Relaxed structures: Al0.8125Ga0.1875N/In0.125Al0.875N on GaN(0001)

Each layer is strained to the substrate's lattice, and an alloy is one quasirandom cell.

A superlattice of the two layers (Al39Ga5In4N48), relaxed in r2SCAN:
96
Lattice="6.364 0 0 -3.182 5.5114 0 0 0 30.0085" pbc="T T T"
N 1.57 0.875 0.637
N 4.796 0.918 0.615
N 3.223 3.692 0.575
N -0.035 3.649 0.856
Al 0.001 1.8 1.249
Ga 3.183 1.834 1.224
Al -1.609 4.59 1.281
Ga 1.618 4.59 1.277
N -0.003 1.807 3.154
N 3.18 1.833 3.191
N -1.614 4.589 3.173
N 1.604 4.588 3.227
Al 1.585 0.909 3.73
Al 4.774 0.914 3.741
Al -0.009 3.657 3.697
Al 3.183 3.664 3.754
N 1.591 0.915 5.617
N 4.768 0.917 5.627
N -0.005 3.665 5.604
N 3.182 3.663 5.637
Al -0.001 1.832 6.168
Al 3.178 1.828 6.186
Al -1.59 4.589 6.167
Al 1.585 4.586 6.165
N 0.001 1.795 8.053
N 3.177 1.83 8.084
N -1.622 4.613 8.053
N 1.618 4.609 8.058
Al 1.585 0.915 8.637
Al 4.776 0.918 8.626
Ga -0.005 3.668 8.644
Al 3.183 3.675 8.614
N 1.551 0.9 10.54
N 4.813 0.941 10.52
N 3.219 3.699 10.501
N -0.035 3.653 10.6
Al 0.001 1.834 11.145
Ga 3.182 1.846 11.105
Al -1.6 4.596 11.124
Ga 1.603 4.594 11.123
N -1.602 4.594 13.02
N -0.001 1.841 13.062
N 3.182 1.853 13.052
N 1.601 4.594 13.076
Al 1.612 0.913 13.582
Al 4.751 0.919 13.592
Al -0.006 3.702 13.597
Al 3.187 3.676 13.62
N 1.726 0.858 15.454
N 4.638 0.862 15.462
N 3.184 3.671 15.529
N -0.004 3.829 15.492
In 0.002 1.826 16.108
Al 3.181 1.832 16.116
Al -1.602 4.619 16.086
Al 1.6 4.619 16.079
N -1.719 4.686 17.98
N 1.719 4.685 17.976
N 3.181 1.841 18.065
N 0 1.705 18.223
Al 3.181 3.698 18.622
Al 1.598 0.911 18.692
Al 4.765 0.91 18.689
In 0 3.727 18.693
N 1.603 0.903 20.605
N 4.762 0.903 20.603
N 3.182 3.68 20.55
N 0.001 3.676 20.817
Al 0 1.811 21.2
Al 3.183 1.844 21.15
Al -1.614 4.593 21.211
Al 1.615 4.594 21.211
N 3.184 1.854 23.04
N 0.001 1.824 23.113
N -1.616 4.595 23.09
N 1.619 4.595 23.09
Al 1.619 0.915 23.626
Al 4.748 0.915 23.628
Al 0.002 3.699 23.61
Al 3.183 3.667 23.667
N 1.734 0.86 25.494
N 4.636 0.86 25.499
N 0.003 3.828 25.514
N 3.184 3.664 25.572
In 0.004 1.828 26.136
Al -1.594 4.616 26.114
Al 1.6 4.615 26.118
Al 3.183 1.828 26.164
N -1.713 4.68 28.009
N 1.718 4.677 28.018
N 3.182 1.836 28.109
N 0.005 1.702 28.25
Al 1.598 0.902 28.729
Al 4.77 0.908 28.719
In 0 3.72 28.739
Al 3.188 3.694 28.654

A superlattice of the two layers (Al42Ga3In3N48), relaxed in r2SCAN:
96
Lattice="6.364 0 0 -3.182 5.5114 0 0 0 30.0085" pbc="T T T"
N 3.182 1.834 0.64
N -0.001 1.81 0.659
N -1.609 4.591 0.677
N 1.608 4.591 0.677
Al 1.592 0.914 1.223
Al 4.771 0.914 1.226
Al -0.001 3.663 1.192
Al 3.181 3.663 1.237
N 1.596 0.917 3.118
N 4.767 0.916 3.123
N 0 3.667 3.106
N 3.181 3.662 3.129
Al 0.001 1.832 3.671
Al 3.18 1.83 3.694
Al -1.59 4.588 3.669
Al 1.589 4.587 3.673
N 0.002 1.794 5.567
N 3.179 1.831 5.6
N -1.623 4.61 5.566
N 1.622 4.607 5.574
Al 4.776 0.916 6.147
Al 3.185 3.673 6.145
Al 1.587 0.912 6.157
Ga -0.004 3.668 6.161
N 4.811 0.937 8.048
N 3.219 3.695 8.046
N 1.554 0.895 8.069
N -0.035 3.651 8.126
Al 0.002 1.83 8.671
Ga 3.182 1.836 8.652
Al -1.594 4.594 8.67
Ga 1.596 4.593 8.669
N 0 1.835 10.581
N 3.183 1.837 10.615
N -1.592 4.592 10.581
N 1.592 4.593 10.638
Al 1.592 0.918 11.147
Al 4.773 0.924 11.158
Al -0.005 3.67 11.163
Al 3.187 3.671 11.159
N 1.598 0.924 13.042
N 4.766 0.927 13.049
N -0.003 3.673 13.083
N 3.186 3.665 13.05
Al 0.001 1.814 13.609
Al 3.182 1.837 13.634
Al -1.611 4.607 13.61
Al 1.612 4.607 13.603
N 0.002 1.691 15.493
N -1.716 4.671 15.493
N 1.718 4.67 15.488
N 3.182 1.838 15.565
Al 1.579 0.915 16.133
Al 4.786 0.914 16.13
In 0.002 3.675 16.144
Al 3.182 3.691 16.124
N 3.182 3.684 18.045
N 1.585 0.921 18.062
N 4.78 0.921 18.06
N 0 3.676 18.278
Al 3.182 1.847 18.619
Al 0 1.822 18.7
Al -1.613 4.604 18.68
Al 1.613 4.604 18.68
N 3.182 1.853 20.522
N 0 1.83 20.611
N -1.613 4.602 20.571
N 1.613 4.602 20.571
Al 1.618 0.918 21.123
Al 4.746 0.918 21.123
Al 0 3.706 21.108
Al 3.182 3.672 21.148
N 1.73 0.861 22.999
N 4.633 0.861 22.999
N 0 3.829 23.02
N 3.182 3.667 23.065
Al -1.599 4.616 23.624
Al 1.599 4.616 23.624
In 0 1.828 23.652
Al 3.182 1.832 23.668
N -1.719 4.678 25.53
N 1.718 4.678 25.53
N 3.182 1.838 25.623
N 0 1.698 25.776
Al 3.182 3.693 26.187
Al 1.599 0.904 26.25
Al 4.764 0.904 26.25
In -0.001 3.721 26.255
N 3.181 3.673 28.134
N 1.604 0.896 28.171
N 4.759 0.895 28.171
N -0.001 3.67 28.385
Al 3.182 1.832 28.738
Al -0.001 1.802 28.762
Al -1.61 4.59 28.794
Al 1.609 4.59 28.794
